Relaxed point defects in Sc3Ir (Cmcm)

Each is one defect in a periodic cell, named by the atoms that it adds and removes. Nearby atoms may have rearranged, and its site needn't be the most stable one. Unless it was free, the lattice is the bulk crystal's, which may come from another functional.

One interstitial He atom (HeIr4Sc12, net moment 0.3 μB), relaxed in r2SCAN with the lattice free:
17
Lattice="11.1278 -0.0989 -8.5015 -14.8175 0.1995 17.0277 12.9565 -5.6866 -17.1014" pbc="T T T"
Sc 13.105 -4.918 -14.892
Sc 11.128 -4.133 -12.268
Ir 9.276 -2.961 -10.645
Sc 7.191 -4.036 -9.211
Sc 9.093 -1.832 -7.988
Sc 5.462 -4.832 -6.425
Ir 7.395 -3.045 -6.386
Sc 5.614 -1.643 -4.83
Sc 3.704 -3.95 -3.78
Ir 1.83 -2.596 -2.276
Sc 3.798 -0.82 -2.228
Sc 0.132 -3.847 -0.587
Sc 2.007 -1.524 0.53
Ir 0.043 -2.633 2.076
Sc -1.889 -1.498 3.621
Sc -3.77 -0.663 6.283
He -4.556 0.03 8.464
